Relaxed point defects in ScMgAuO3 (R3m)

Each is one defect in a periodic cell, named by the atoms that it adds and removes. Nearby atoms may have rearranged, and its site needn't be the most stable one. Unless it was free, the lattice is the bulk crystal's, which may come from another functional.

O in place of one Sc atom (Au9Mg9O28Sc8, charge -1), loosely relaxed in r2SCAN:
54
Lattice="-4.8717 -8.4381 0 4.8717 -8.4381 0 1.6239 -4.6878 8.6177" pbc="T T T"
Sc 1.599 -8.356 0.145
Sc -3.21 -5.687 0.094
Sc 3.163 -5.657 0.149
Sc -1.551 -2.808 0.086
O 0.015 -13.185 1.016
O 1.676 -10.302 1.016
O -0.031 -7.473 1.034
O -1.644 -4.681 1.037
O 1.578 -4.679 1.022
O -1.576 -10.345 1.055
O -2.996 -7.373 1.112
O 0.014 -2.151 1.099
O 2.917 -7.32 1.211
Mg 1.623 -15.936 3.006
Mg 0.003 -13.129 2.982
Mg 3.235 -13.115 2.999
Mg -1.604 -10.307 2.998
Mg 1.635 -10.308 2.978
Mg 4.877 -10.295 2.985
Mg -0.028 -7.496 2.982
Mg 1.598 -4.664 2.964
Mg 3.219 -7.479 3.079
O -0.009 -16.865 3.52
O 1.62 -14.051 3.536
O -1.646 -14.007 3.483
O 0.019 -11.255 3.482
O -3.23 -11.228 3.523
O 3.248 -11.241 3.516
O -1.629 -8.445 3.55
O 1.58 -8.45 3.52
O -0.017 -5.625 3.494
Au -1.515 -14.103 5.528
Au 0.004 -11.246 5.548
Au 0.059 -5.536 5.545
Au 0.029 -16.918 5.59
Au 1.671 -14.049 5.603
Au -3.269 -11.357 5.563
Au 3.231 -11.232 5.58
Au -1.605 -8.454 5.609
Au 1.593 -8.439 5.571
O -1.279 -14.269 7.486
O 1.38 -20.015 7.589
O 0.045 -16.963 7.623
O 3.282 -16.9 7.635
O 1.711 -14.06 7.633
O 5.02 -13.733 7.583
O -0.019 -11.241 7.577
O 3.214 -11.238 7.61
O 1.603 -8.435 7.59
O 1.391 -4.571 7.982
Sc -1.635 -15.89 8.612
Sc 1.632 -15.948 8.552
Sc -0.056 -13.143 8.613
Sc 1.609 -10.311 8.587

O in place of one Sc atom (Au9Mg9O28Sc8, charge -2, atomic moments summing to 0.9 μB), loosely relaxed in r2SCAN:
54
Lattice="-4.8717 -8.4381 0 4.8717 -8.4381 0 1.6239 -4.6878 8.6177" pbc="T T T"
Sc -3.27 -11.2 0.005
Sc -1.673 -8.452 0.013
Sc 0.01 -5.642 0.008
Sc -1.557 -2.8 0.049
Sc 1.679 -8.409 0.086
Sc -3.218 -5.698 0.077
Sc 3.229 -5.678 0.118
O 0.001 -7.508 1.014
O -1.616 -4.697 1.033
O 1.615 -4.685 1.016
O 0.024 -13.162 1.067
O -1.587 -10.339 1.068
O 1.661 -10.326 1.059
O -2.976 -7.365 1.142
O 0.003 -2.16 1.108
O 2.895 -7.306 1.236
Mg -0.006 -7.508 2.95
Mg 1.632 -15.933 3.023
Mg 0.004 -13.126 3.014
Mg 3.243 -13.125 2.978
Mg -1.609 -10.307 3.002
Mg 1.634 -10.318 3.001
Mg 4.868 -10.295 2.982
Mg 1.613 -4.668 2.954
Mg 3.216 -7.471 3.093
O -0.01 -16.862 3.524
O -1.642 -14.005 3.521
O 0.011 -11.251 3.503
O 3.249 -11.255 3.522
O -3.239 -11.234 3.492
O 1.589 -8.46 3.535
O -1.612 -8.443 3.545
O -0.001 -5.631 3.451
O 1.625 -14.048 3.55
Au -3.233 -11.199 5.534
Au -0.033 -5.669 5.506
Au 0.015 -16.884 5.603
Au -1.553 -14.075 5.57
Au 1.647 -14.055 5.62
Au 0.018 -11.251 5.569
Au 3.258 -11.254 5.582
Au -1.608 -8.452 5.611
Au 1.608 -8.463 5.582
O 1.594 -19.64 7.547
O -1.358 -14.216 7.535
O 4.785 -14.104 7.515
O 0.039 -16.926 7.638
O 3.263 -16.908 7.64
O 1.679 -14.08 7.648
O 0.014 -11.251 7.59
O 3.265 -11.259 7.607
O 1.629 -8.469 7.595
O 6.089 -12.859 7.807
Sc 1.639 -15.952 8.594

Mg in place of one O atom (Au9Mg10O26Sc9, charge -4), loosely relaxed in r2SCAN:
54
Lattice="-4.8717 -8.4381 0 4.8717 -8.4381 0 1.6239 -4.6878 8.6177" pbc="T T T"
Sc -1.652 -2.888 0.021
Sc -1.652 -8.533 0.131
Sc -0.004 -5.667 0.109
Sc 3.213 -5.642 0.139
Sc 1.63 -2.9 0.102
Sc 4.86 -8.536 0.154
O 0.085 -13.108 0.842
O 1.613 -10.376 0.987
O 3.114 -7.618 0.958
O -3.25 -7.446 1.008
O 0.045 -7.531 1.052
O -1.679 -4.75 1.053
O -0.09 -2.058 1.061
O -1.595 -10.437 1.159
O 1.56 -4.759 1.167
Mg 0.047 -12.982 2.679
Mg 1.536 -16.021 2.937
Mg 1.65 -10.301 2.92
Mg 3.308 -7.641 2.893
Mg 4.851 -10.311 2.966
Mg 0.038 -7.508 2.977
O -1.368 -14.181 3.088
Mg 3.167 -13.212 3.086
Mg -1.62 -10.326 3.074
Mg 1.77 -4.779 3.163
O 1.424 -14.133 3.282
O 3.235 -11.262 3.447
O -1.621 -8.416 3.394
O 0.028 -5.649 3.415
O -3.266 -11.247 3.475
O 0.042 -11.227 3.471
O 1.632 -8.457 3.502
Mg 0.027 -14.473 4.801
Au 0.09 -17.005 5.028
Au -1.68 -8.388 5.487
Au 0.063 -11.418 5.573
Au -3.356 -11.071 5.573
Au 3.319 -11.033 5.556
Au 1.658 -8.477 5.591
Au 0.116 -5.803 5.561
Au 2.341 -13.594 5.659
Au -2.116 -13.513 5.713
O 3.277 -16.908 7.525
O 1.549 -19.714 7.639
O 0.041 -11.327 7.64
O 3.245 -11.161 7.635
O 1.62 -8.527 7.638
O 4.921 -14.168 7.658
O -0.107 -16.965 7.776
O 1.472 -14.114 7.799
O -1.621 -14.167 7.944
Sc 1.543 -15.992 8.456
Sc 3.198 -13.192 8.453
Sc -1.622 -10.373 8.52

Mg in place of one O atom (Au9Mg10O26Sc9, charge -5, atomic moments summing to 0.7 μB), loosely relaxed in r2SCAN:
54
Lattice="-4.8717 -8.4381 0 4.8717 -8.4381 0 1.6239 -4.6878 8.6177" pbc="T T T"
Sc -1.636 -8.574 0.025
Sc -3.264 -5.75 0.019
Sc 0.033 -5.736 0.001
Sc -3.208 -11.329 0.429
Sc 3.223 -11.357 0.463
O 0.027 -13.088 0.848
O 1.454 -10.326 1.03
O -1.42 -10.332 1.079
O 3.231 -7.71 1.106
O -3.245 -7.625 1.116
O -0.008 -7.608 1.054
O -1.627 -5.016 1.071
O 1.613 -4.98 1.092
O -0.025 -1.748 1.15
O -3.193 -11.401 2.627
O 3.184 -11.43 2.604
Mg 0.007 -12.942 2.675
Mg 1.624 -15.974 3.043
Mg -1.668 -10.341 3.032
Mg 1.678 -10.325 3.007
Mg 0.015 -7.565 2.961
Mg 3.232 -7.535 3.025
Mg 3.157 -13.279 3.065
Mg 4.862 -10.605 3.074
Mg 1.728 -4.821 3.071
O -1.381 -14.102 3.28
O 1.385 -14.106 3.306
O 0.009 -11.191 3.478
O -1.605 -8.447 3.514
O 0.012 -5.724 3.518
O 1.609 -8.447 3.585
Mg 0 -14.32 4.864
Au 0.01 -16.91 5
Au -3.447 -10.759 5.407
Au 3.441 -10.712 5.375
Au 2.336 -13.096 5.644
Au -0.001 -11.339 5.569
Au -1.572 -8.489 5.627
Au 0.001 -5.883 5.641
Au -2.29 -13.188 5.703
Au 1.66 -8.436 5.755
O 1.545 -14.112 7.575
O -0.018 -11.367 7.616
O -0.115 -16.918 7.691
O 3.366 -16.943 7.67
O 4.846 -14.275 7.704
O 3.262 -11.361 7.739
O 1.613 -19.785 7.805
O -1.575 -14.259 7.829
O 1.615 -8.457 7.847
Sc 1.582 -15.974 8.408
Sc 3.232 -13.219 8.605
Sc 4.846 -10.379 8.564
Sc 1.64 -4.813 8.567

Mg in place of one Au atom (Au8Mg10O27Sc9, charge +1), relaxed in r2SCAN:
54
Lattice="-4.8717 -8.4381 0 4.8717 -8.4381 0 1.6239 -4.6878 8.6177" pbc="T T T"
Sc -1.627 -14.056 0.018
Sc -3.239 -11.26 0.011
Sc -0.013 -11.259 0.01
Sc -1.625 -8.442 -0.001
Sc -3.248 -5.63 -0.001
Sc -0.002 -5.631 0
O -0.001 -13.129 1.032
O -1.625 -10.32 1.034
O 1.624 -10.32 1.029
O -3.264 -7.514 1.021
O 0.002 -7.51 1.026
O 3.261 -7.516 1.025
O -1.627 -4.688 1.023
O 1.624 -4.692 1.034
O 0 -1.866 1.018
Mg 1.59 -15.95 2.983
Mg -0.005 -13.12 2.999
Mg 3.241 -13.122 2.992
Mg -1.63 -10.31 3.001
Mg 1.621 -10.31 2.996
Mg 4.864 -10.281 2.977
Mg -0.005 -7.501 2.995
Mg 3.27 -7.515 2.987
Mg 1.616 -4.687 3.001
O -1.624 -14.074 3.509
O 1.612 -14.073 3.515
O -3.267 -11.238 3.51
O -0.005 -11.245 3.518
O 3.253 -11.239 3.518
O -1.646 -8.432 3.517
O 1.632 -8.432 3.52
O -0.01 -5.625 3.511
O -0.005 -16.878 3.683
Mg 0.011 -16.895 5.624
Au -1.592 -14.106 5.564
Au 1.592 -14.101 5.57
Au -3.286 -11.205 5.565
Au 0 -11.246 5.573
Au 3.285 -11.212 5.574
Au -1.683 -8.436 5.569
Au 1.676 -8.433 5.573
Au -0.006 -5.629 5.564
O 0.002 -16.883 7.545
O 1.615 -19.676 7.595
O 3.234 -16.882 7.597
O -1.61 -14.085 7.594
O 1.618 -14.079 7.599
O 4.865 -14.073 7.595
O 0 -11.257 7.606
O 3.259 -11.25 7.604
O 1.637 -8.442 7.602
Sc 4.867 -15.94 8.611
Sc 3.248 -13.134 8.617
Sc 1.62 -4.692 8.581
